Relaxed crystal structures

KY2AsTe2 (P-3m1), relaxed in PBE:
{"group": "P-3m1", "cell": {"a": 4.321, "c": 11.749}, "sites": [["K", "1a", 0, 0, 0], ["Te", "2d", "1/3", "2/3", 0.2086], ["Y", "2d", "2/3", "1/3", 0.3612], ["As", "1b", 0, 0, 0.5]]}

KLiLu2Te4 (R-3m), relaxed in r2SCAN+rVV10:
{"group": "R-3m", "cell": {"a": 4.316, "c": 45.339}, "sites": [["K", "3a", 0, 0, 0], ["Li", "3b", 0, 0, 0.5], ["Lu", "6c", 0, 0, 0.243], ["Te", "6c", 0, 0, 0.1284], ["Te", "6c", 0, 0, 0.386]]}

KHfAsTe (R3m), relaxed in PBE:
{"group": "R3m", "cell": {"a": 4.079, "c": 24.317}, "sites": [["K", "3a", 0, 0, 0], ["Hf", "3a", 0, 0, 0.5167], ["As", "3a", 0, 0, 0.2369], ["Te", "3a", 0, 0, 0.7742]]}
